Relaxed surfaces of Ag2CdGeSe4 (I-42m)

Miller indices refer to the conventional cell with roughly a = 5.8 Å, c = 12.0 Å. A slab's termination, or an adsorbate's site, needn't be the most stable one. Unless it was free, the lattice is the bulk crystal's, which may come from another functional.

A (001) slab (6 Ag, 3 Cd, 3 Ge and 12 Se atoms), relaxed in PBEsol:
24
Lattice="5.8725 0 0 0 5.8725 0 0 0 32.2881" pbc="T T F"
Ag 0 2.936 8.469
Se 1.861 1.392 8.697
Se 4.012 4.481 8.697
Cd 0 0 10.092
Ge 2.936 2.936 10.205
Se 4.36 1.629 11.631
Se 1.512 4.244 11.631
Ag 2.936 0 13.028
Ag 0 2.936 13.297
Se 1.395 1.31 14.696
Se 4.477 4.562 14.696
Ge 0 0 16.144
Cd 2.936 2.936 16.144
Se 4.477 1.31 17.592
Se 1.395 4.562 17.592
Ag 0 2.936 18.991
Ag 2.936 0 19.26
Se 1.512 1.629 20.657
Se 4.36 4.244 20.657
Ge 2.936 2.936 22.083
Cd 0 0 22.196
Se 4.012 1.392 23.591
Se 1.861 4.481 23.591
Ag 0 2.936 23.819

A (001) slab (6 Ag, 3 Cd, 3 Ge and 12 Se atoms), relaxed in PBEsol with the first 12 atoms held:
24
Lattice="5.8725 0 0 0 5.8725 0 0 0 30.7528" pbc="T T F"
Se 4.519 1.353 11.627
Se 1.353 4.519 11.627
Ag 2.936 0 13.163
Ag 0 2.936 13.163
Se 1.583 1.583 14.698
Se 4.29 4.29 14.698
Cd 0 0 16.144
Ge 2.936 2.936 16.144
Se 4.29 1.583 17.59
Se 1.583 4.29 17.59
Ag 2.936 0 19.125
Ag 0 2.936 19.125
Ag 2.936 0 7.385
Ag 0 2.936 7.385
Se 1.462 1.462 8.61
Se 4.41 4.41 8.61
Ge 0 0 10.105
Cd 2.936 2.936 10.283
Se 1.366 1.366 20.613
Se 4.507 4.507 20.613
Ge 0 0 22.091
Cd 2.936 2.936 22.196
Se 4.553 1.319 23.509
Se 1.319 4.553 23.509
